Relaxed structures: I4/mcm Fe2B(001) on Pm-3m HfRu(100)

2 cells of Fe2B(001) on 5 of HfRu(100), with [110] along [012]; the film is strained by +0.2% and +0.2% in the plane and −0.2% along its normal. The learned potential PET-MAD placed the film on the substrate, for up to three pairs of terminations. DFT then relaxed up to 6 Å on each side of the interface, with the rest of the substrate held and the rest of the film rigid, and the same atoms of each slab alone.

The interface (24 B, 48 Fe, 20 Hf and 20 Ru atoms), relaxed in r2SCAN+rVV10:
112
Lattice="3.2194 6.4389 0 -6.4389 3.2194 0 0 0 38.4" pbc="T T F"
Hf -6.436 3.223 6.835
Hf -3.217 3.223 6.835
Hf 0.003 3.223 6.835
Hf -3.217 6.442 6.835
Hf 0.003 6.442 6.835
Ru -1.609 1.608 8.373
Ru -4.829 4.827 8.373
Ru -1.609 4.827 8.373
Ru 1.61 4.827 8.373
Ru -1.609 8.047 8.373
Hf -6.436 3.219 10.062
Hf -3.217 3.219 10.062
Hf 0.003 3.219 10.062
Hf -3.217 6.439 10.062
Hf 0.003 6.439 10.062
Ru -1.61 1.61 11.664
Ru -4.829 4.829 11.664
Ru -1.61 4.829 11.664
Ru 1.61 4.829 11.664
Ru -1.61 8.049 11.664
Hf -0.001 0.001 13.302
Hf -3.22 3.22 13.274
Hf 0 3.22 13.302
Hf -3.22 6.44 13.302
Hf -0.001 6.439 13.302
Ru -1.615 1.606 14.833
Ru -4.827 4.835 14.833
Ru -1.606 4.827 14.833
Ru -1.616 8.053 14.833
Ru 1.608 4.83 14.86
Hf -3.222 3.221 16.441
Hf 0.026 3.217 16.54
Hf -0.007 6.412 16.54
Hf 3.188 6.445 16.54
Hf -3.218 6.469 16.54
Ru -1.663 1.634 17.895
Ru -4.782 4.809 17.895
Ru -1.635 4.781 17.895
Ru -1.591 8.101 17.895
Ru 1.607 4.832 18.008
B -0.004 1.613 19.245
B -1.615 6.442 19.245
Fe -1.406 3.029 20.029
Fe 1.298 3.061 20.02
Fe -5.044 3.417 20.03
Fe -3.031 5.042 20.029
Fe -0.167 5.139 20.02
Fe 1.911 6.604 20.02
Fe -3.062 7.746 20.02
Fe -0.199 7.843 20.03
B -0.006 1.613 21.05
B -1.615 6.442 21.049
B -3.225 3.223 21.18
B 1.604 4.833 21.244
Fe -1.865 1.865 22.142
Fe -4.586 4.581 22.142
Fe -1.867 4.584 22.142
Fe -1.364 8.301 22.142
Fe 0.247 3.47 22.167
Fe 0.241 6.19 22.167
Fe 2.961 6.196 22.167
Fe -3.472 6.696 22.167
B -0.006 1.613 23.245
B -3.225 3.223 23.15
B 1.604 4.833 23.166
B -1.615 6.443 23.245
Fe -1.355 2.958 24.258
Fe 1.347 2.957 24.267
Fe -5.096 3.488 24.258
Fe -2.96 5.094 24.258
Fe -0.272 5.09 24.267
Fe 1.861 6.708 24.267
Fe -2.96 7.795 24.267
Fe -0.271 7.791 24.258
B -0.006 1.613 25.319
B -3.225 3.223 25.319
B 1.604 4.833 25.319
B -1.616 6.443 25.319
Fe -1.883 1.884 26.373
Fe 0.265 3.49 26.373
Fe -4.568 4.562 26.373
Fe -1.886 4.566 26.373
Fe 0.261 6.172 26.373
Fe 2.943 6.175 26.373
Fe -3.492 6.713 26.373
Fe -1.345 8.319 26.373
B -0.006 1.613 27.427
B -3.225 3.223 27.427
B 1.604 4.833 27.427
B -1.616 6.443 27.427
Fe -1.348 2.953 28.481
Fe 1.333 2.956 28.481
Fe -5.102 3.494 28.481
Fe -2.955 5.1 28.481
Fe -0.273 5.103 28.481
Fe 1.874 6.71 28.481
Fe -2.958 7.782 28.481
Fe -0.276 7.785 28.481
B -0.006 1.613 29.536
B -3.225 3.223 29.536
B 1.604 4.833 29.536
B -1.616 6.443 29.536
Fe -1.883 1.884 30.59
Fe 0.265 3.49 30.59
Fe -4.568 4.562 30.59
Fe -1.886 4.566 30.59
Fe 0.261 6.172 30.59
Fe 2.943 6.175 30.59
Fe -3.492 6.713 30.59
Fe -1.345 8.319 30.59
B -3.225 3.223 31.644
B 1.604 4.833 31.644

The strained slab of I4/mcm Fe2B(001) alone (24 B and 48 Fe atoms), relaxed in r2SCAN+rVV10:
72
Lattice="3.2194 6.4389 0 -6.4389 3.2194 0 0 0 25.92" pbc="T T F"
B -0.006 1.614 6.963
B -1.616 6.443 6.963
Fe -1.389 2.92 7.681
Fe 1.301 2.996 7.681
Fe -5.063 3.526 7.681
Fe -2.923 5.06 7.68
Fe -0.234 5.136 7.681
Fe 1.906 6.67 7.68
Fe -2.999 7.749 7.681
Fe -0.309 7.825 7.681
B -0.006 1.614 8.776
B -3.226 3.223 8.782
B 1.603 4.833 8.782
B -1.616 6.443 8.776
Fe -1.88 1.879 9.793
Fe 0.259 3.487 9.793
Fe -4.572 4.567 9.793
Fe -1.881 4.569 9.793
Fe 0.257 6.177 9.793
Fe 2.948 6.179 9.793
Fe -3.49 6.708 9.793
Fe -1.351 8.316 9.793
B -3.226 3.223 10.815
B 1.603 4.833 10.815
B -0.006 1.614 10.857
B -1.616 6.443 10.857
Fe -1.35 2.958 11.903
Fe 1.339 2.957 11.903
Fe -5.102 3.488 11.903
Fe -2.961 5.099 11.903
Fe -0.273 5.098 11.903
Fe 1.868 6.709 11.903
Fe -2.959 7.788 11.903
Fe -0.271 7.786 11.903
B -0.006 1.614 12.96
B -3.226 3.223 12.96
B 1.603 4.833 12.96
B -1.616 6.443 12.96
Fe -1.883 1.884 14.014
Fe 0.264 3.49 14.014
Fe -4.568 4.562 14.014
Fe -1.887 4.566 14.014
Fe 0.261 6.172 14.014
Fe 2.942 6.176 14.014
Fe -3.493 6.713 14.014
Fe -1.346 8.32 14.014
B -0.006 1.614 15.069
B -3.226 3.223 15.069
B 1.603 4.833 15.069
B -1.616 6.443 15.069
Fe -1.349 2.953 16.123
Fe 1.333 2.956 16.123
Fe -5.103 3.494 16.123
Fe -2.955 5.1 16.123
Fe -0.274 5.104 16.123
Fe 1.874 6.71 16.123
Fe -2.959 7.782 16.123
Fe -0.277 7.785 16.123
B -0.006 1.614 17.177
B -3.226 3.223 17.177
B 1.603 4.833 17.177
B -1.616 6.443 17.177
Fe -1.883 1.884 18.231
Fe 0.264 3.49 18.231
Fe -4.568 4.562 18.231
Fe -1.887 4.566 18.231
Fe 0.261 6.172 18.231
Fe 2.942 6.176 18.231
Fe -3.493 6.713 18.231
Fe -1.346 8.32 18.231
B -3.226 3.223 19.286
B 1.603 4.833 19.286

The interface (24 B, 48 Fe, 20 Hf and 20 Ru atoms), relaxed in r2SCAN+rVV10:
112
Lattice="3.2194 6.4389 0 -6.4389 3.2194 0 0 0 38.4" pbc="T T F"
Hf -6.436 3.223 7.233
Hf -3.217 3.223 7.233
Hf 0.003 3.223 7.233
Hf -3.217 6.442 7.233
Hf 0.003 6.442 7.233
Ru -1.609 1.608 8.772
Ru -4.829 4.827 8.772
Ru -1.609 4.827 8.772
Ru 1.61 4.827 8.772
Ru -1.609 8.047 8.772
Hf -6.436 3.219 10.46
Hf -3.217 3.219 10.46
Hf 0.003 3.219 10.46
Hf -3.217 6.439 10.46
Hf 0.003 6.439 10.46
Ru -1.61 1.61 12.062
Ru -4.829 4.829 12.062
Ru -1.61 4.829 12.062
Ru 1.61 4.829 12.062
Ru -1.61 8.049 12.062
Hf -0.021 0.018 13.713
Hf -3.248 3.239 13.71
Hf -0.023 3.239 13.652
Hf -3.24 6.464 13.71
Hf -0.027 6.465 13.709
Ru -1.656 8.09 15.248
Ru -1.668 1.651 15.261
Ru -4.882 4.863 15.261
Ru -1.662 4.888 15.261
Ru 1.576 4.872 15.262
Hf -0.08 3.293 16.756
Hf -0.087 0.051 16.983
Hf -3.314 3.308 16.973
Hf -3.291 6.497 16.975
Hf -0.055 6.513 16.971
Ru -1.677 8.106 18.267
Ru -1.615 1.815 18.43
Ru 1.407 4.807 18.45
Ru -5.043 5.023 18.423
Ru -1.606 4.83 18.453
B -0.13 3.318 19.266
B -3.38 5.003 19.785
B 1.413 6.584 19.783
B -1.832 8.253 20.212
Fe -2.1 6.353 20.648
Fe 0.067 7.917 20.642
Fe -0.412 1.559 20.683
Fe -2.019 3.602 20.67
Fe -4.713 3.675 20.681
Fe 0.036 5.208 20.65
Fe -4.814 6.369 20.662
Fe -3.7 8.52 20.697
B -3.412 5.015 21.685
B 1.401 6.627 21.687
B -0.2 3.402 21.884
B -1.815 8.24 21.916
Fe -1.563 2.053 22.796
Fe -3.67 3.173 22.803
Fe -1.562 4.763 22.79
Fe 1.146 4.766 22.794
Fe -5.286 5.275 22.799
Fe -3.177 6.862 22.791
Fe -0.443 6.876 22.792
Fe -3.192 9.606 22.803
B -0.209 3.41 23.836
B -1.82 8.239 23.819
B -3.427 5.021 23.894
B 1.398 6.629 23.893
Fe -0.481 1.533 24.908
Fe -4.768 3.677 24.908
Fe -2.087 3.68 24.908
Fe 0.061 5.286 24.908
Fe -4.772 6.358 24.908
Fe -2.09 6.362 24.908
Fe 0.057 7.968 24.908
Fe -3.697 8.509 24.908
B -0.21 3.41 25.962
B -3.429 5.019 25.962
B 1.4 6.629 25.962
B -1.82 8.239 25.962
Fe -1.549 2.067 27.017
Fe -3.7 3.143 27.017
Fe -1.553 4.749 27.017
Fe 1.129 4.752 27.017
Fe -5.306 5.29 27.017
Fe -3.159 6.896 27.017
Fe -0.477 6.9 27.017
Fe -3.162 9.578 27.017
B -0.21 3.41 28.071
B -3.429 5.019 28.071
B 1.4 6.629 28.071
B -1.82 8.239 28.071
Fe -0.481 1.533 29.125
Fe -4.768 3.677 29.125
Fe -2.087 3.68 29.125
Fe 0.061 5.286 29.125
Fe -4.772 6.358 29.125
Fe -2.09 6.362 29.125
Fe 0.057 7.968 29.125
Fe -3.697 8.509 29.125
B -0.21 3.41 30.179
B -3.429 5.019 30.179
B 1.4 6.629 30.179
B -1.82 8.239 30.179
Fe -1.549 2.067 31.234
Fe -3.7 3.143 31.234
Fe -1.553 4.749 31.234
Fe 1.129 4.752 31.234
Fe -5.306 5.29 31.234
Fe -3.159 6.896 31.234
Fe -0.477 6.9 31.234
Fe -3.162 9.578 31.234

The strained slab of I4/mcm Fe2B(001) alone (24 B and 48 Fe atoms), relaxed in r2SCAN+rVV10:
72
Lattice="3.2194 6.4389 0 -6.4389 3.2194 0 0 0 25.6" pbc="T T F"
B -0.281 3.479 7.335
B -3.5 5.089 7.335
B 1.329 6.699 7.335
B -1.891 8.308 7.335
Fe -0.565 1.609 8.012
Fe 1.589 3.196 8.012
Fe -4.827 3.74 8.012
Fe -2.152 3.763 8.012
Fe 0.003 5.35 8.012
Fe 2.678 5.373 8.012
Fe -2.174 6.438 8.012
Fe -0.021 8.025 8.012
B -0.281 3.479 9.182
B -3.501 5.089 9.182
B 1.328 6.699 9.182
B -1.891 8.309 9.182
Fe -1.621 2.137 10.164
Fe 1.061 2.14 10.164
Fe -3.771 3.212 10.164
Fe -1.624 4.819 10.164
Fe 1.058 4.822 10.164
Fe 3.205 6.428 10.164
Fe -3.23 6.966 10.164
Fe -0.549 6.969 10.164
B -0.281 3.479 11.216
B -3.501 5.089 11.216
B 1.328 6.699 11.216
B -1.891 8.308 11.216
Fe -0.552 1.602 12.273
Fe 1.595 3.209 12.273
Fe -4.84 3.746 12.273
Fe -2.158 3.75 12.273
Fe -0.011 5.356 12.273
Fe 2.671 5.359 12.273
Fe -2.162 6.431 12.273
Fe -0.014 8.038 12.273
B -0.281 3.479 13.327
B -3.501 5.089 13.327
B 1.328 6.699 13.327
B -1.891 8.308 13.327
Fe -1.621 2.136 14.381
Fe 1.061 2.14 14.381
Fe -3.772 3.212 14.381
Fe -1.624 4.818 14.381
Fe 1.058 4.822 14.381
Fe 3.205 6.428 14.381
Fe -3.23 6.966 14.381
Fe -0.549 6.969 14.381
B -0.281 3.479 15.436
B -3.501 5.089 15.436
B 1.328 6.699 15.436
B -1.891 8.308 15.436
Fe -0.552 1.602 16.49
Fe 1.595 3.209 16.49
Fe -4.84 3.746 16.49
Fe -2.158 3.75 16.49
Fe -0.011 5.356 16.49
Fe 2.671 5.359 16.49
Fe -2.162 6.431 16.49
Fe -0.014 8.038 16.49
B -0.281 3.479 17.544
B -3.501 5.089 17.544
B 1.328 6.699 17.544
B -1.891 8.308 17.544
Fe -1.621 2.136 18.599
Fe 1.061 2.14 18.599
Fe -3.772 3.212 18.599
Fe -1.624 4.818 18.599
Fe 1.058 4.822 18.599
Fe 3.205 6.428 18.599
Fe -3.23 6.966 18.599
Fe -0.549 6.969 18.599

The interface (24 B, 48 Fe, 20 Hf and 20 Ru atoms), relaxed in r2SCAN+rVV10:
112
Lattice="3.2194 6.4389 0 -6.4389 3.2194 0 0 0 38.4" pbc="T T F"
Hf -6.436 3.223 6.828
Hf -3.217 3.223 6.828
Hf 0.003 3.223 6.828
Hf -3.217 6.442 6.828
Hf 0.003 6.442 6.828
Ru -1.609 1.608 8.367
Ru -4.829 4.827 8.367
Ru -1.609 4.827 8.367
Ru 1.61 4.827 8.367
Ru -1.609 8.047 8.367
Hf -6.436 3.219 10.055
Hf -3.217 3.219 10.055
Hf 0.003 3.219 10.055
Hf -3.217 6.439 10.055
Hf 0.003 6.439 10.055
Ru -1.61 1.61 11.657
Ru -4.829 4.829 11.657
Ru -1.61 4.829 11.657
Ru 1.61 4.829 11.657
Ru -1.61 8.049 11.657
Hf -3.224 3.22 13.316
Hf -0.002 3.22 13.28
Hf -3.218 6.439 13.316
Hf -0.001 6.442 13.316
Hf 3.217 6.436 13.316
Ru -1.618 1.609 14.839
Ru -4.831 4.825 14.839
Ru -1.615 4.835 14.839
Ru 1.611 4.832 14.839
Ru -1.613 8.05 14.892
Hf -0.006 3.22 16.449
Hf -3.252 3.238 16.585
Hf -3.198 6.423 16.585
Hf 3.197 6.413 16.585
Hf 0.011 6.468 16.584
Ru -1.579 1.692 17.914
Ru 1.564 4.749 17.914
Ru -1.534 4.793 17.914
Ru -4.916 4.869 17.915
Ru -1.618 8.051 18.199
Fe -4.37 3.561 19.901
Fe -2.101 6.103 19.897
Fe 0.327 7.577 19.898
Fe -3.57 8.528 19.9
Fe -0.236 1.36 19.998
Fe -1.877 3.446 19.996
Fe 0.209 5.085 19.995
Fe -4.591 6.22 19.997
B -1.623 8.051 20.695
B -0.015 3.223 21.08
B -3.234 4.832 21.157
B 1.596 6.442 21.157
Fe -1.364 1.898 22.088
Fe -3.548 2.884 22.06
Fe 1.335 4.547 22.087
Fe -1.339 4.572 22.087
Fe -5.129 5.093 22.088
Fe -2.919 6.78 22.058
Fe -0.353 6.756 22.058
Fe -2.896 9.347 22.06
B -0.015 3.223 23.136
B -3.234 4.832 23.08
B 1.595 6.442 23.08
B -1.624 8.052 23.281
Fe -0.279 1.337 24.19
Fe -4.567 3.508 24.198
Fe -1.901 3.487 24.19
Fe 0.249 5.109 24.19
Fe -4.568 6.178 24.19
Fe -1.901 6.157 24.198
Fe 0.27 7.775 24.198
Fe -3.52 8.328 24.198
B -0.015 3.223 25.258
B -3.234 4.833 25.258
B 1.595 6.442 25.258
B -1.625 8.052 25.258
Fe -1.354 1.88 26.312
Fe -3.505 2.956 26.312
Fe -1.358 4.562 26.312
Fe 1.324 4.565 26.312
Fe -5.111 5.103 26.312
Fe -2.964 6.709 26.312
Fe -0.282 6.713 26.312
Fe -2.967 9.391 26.312
B -0.015 3.223 27.366
B -3.234 4.833 27.366
B 1.595 6.442 27.366
B -1.625 8.052 27.366
Fe -0.286 1.346 28.42
Fe -4.574 3.49 28.42
Fe -1.892 3.493 28.42
Fe 0.256 5.1 28.42
Fe -4.577 6.172 28.42
Fe -1.895 6.175 28.42
Fe 0.252 7.781 28.42
Fe -3.502 8.323 28.42
B -0.015 3.223 29.475
B -3.234 4.833 29.475
B 1.595 6.442 29.475
B -1.625 8.052 29.475
Fe -1.354 1.88 30.529
Fe -3.505 2.956 30.529
Fe -1.358 4.562 30.529
Fe 1.324 4.565 30.529
Fe -5.111 5.103 30.529
Fe -2.964 6.709 30.529
Fe -0.282 6.713 30.529
Fe -2.967 9.391 30.529
B -0.015 3.223 31.583
B -3.234 4.833 31.583
B 1.595 6.442 31.583
B -1.625 8.052 31.583

The strained slab of I4/mcm Fe2B(001) alone (24 B and 48 Fe atoms), relaxed in r2SCAN+rVV10:
72
Lattice="3.2194 6.4389 0 -6.4389 3.2194 0 0 0 25.6" pbc="T T F"
Fe -0.339 1.367 7.002
Fe -4.544 3.471 7.002
Fe -1.885 3.535 7.002
Fe 0.285 5.081 7.002
Fe -4.609 6.132 7.002
Fe -1.949 6.196 7.002
Fe 0.22 7.741 7.002
Fe -3.494 8.364 7.002
B -0.027 3.224 8.059
B -3.246 4.834 8.061
B 1.583 6.444 8.061
B -1.637 8.053 8.059
Fe -1.365 1.881 9.103
Fe -3.519 2.957 9.103
Fe -1.37 4.562 9.103
Fe 1.31 4.567 9.103
Fe -5.123 5.106 9.103
Fe -2.975 6.71 9.103
Fe -0.294 6.716 9.103
Fe -2.98 9.391 9.103
B -0.027 3.224 10.161
B -3.247 4.834 10.16
B 1.583 6.443 10.16
B -1.637 8.053 10.161
Fe -0.296 1.346 11.216
Fe -4.588 3.492 11.216
Fe -1.905 3.493 11.216
Fe 0.241 5.102 11.216
Fe -4.588 6.175 11.216
Fe -1.905 6.175 11.216
Fe 0.241 7.785 11.216
Fe -3.515 8.322 11.216
B -0.027 3.224 12.273
B -3.247 4.834 12.273
B 1.583 6.444 12.273
B -1.637 8.053 12.273
Fe -1.366 1.881 13.327
Fe -3.517 2.957 13.327
Fe -1.37 4.563 13.327
Fe 1.312 4.567 13.327
Fe -5.123 5.104 13.327
Fe -2.976 6.711 13.327
Fe -0.294 6.714 13.327
Fe -2.979 9.392 13.327
B -0.027 3.224 14.381
B -3.247 4.834 14.381
B 1.583 6.444 14.381
B -1.637 8.053 14.381
Fe -0.298 1.347 15.436
Fe -4.586 3.491 15.436
Fe -1.904 3.495 15.436
Fe 0.243 5.101 15.436
Fe -4.589 6.173 15.436
Fe -1.907 6.176 15.436
Fe 0.24 7.783 15.436
Fe -3.514 8.324 15.436
B -0.027 3.224 16.49
B -3.247 4.834 16.49
B 1.583 6.444 16.49
B -1.637 8.053 16.49
Fe -1.366 1.881 17.544
Fe -3.517 2.957 17.544
Fe -1.37 4.563 17.544
Fe 1.312 4.567 17.544
Fe -5.123 5.104 17.544
Fe -2.976 6.711 17.544
Fe -0.294 6.714 17.544
Fe -2.979 9.392 17.544
B -0.027 3.224 18.599
B -3.247 4.834 18.599
B 1.583 6.444 18.599
B -1.637 8.053 18.599
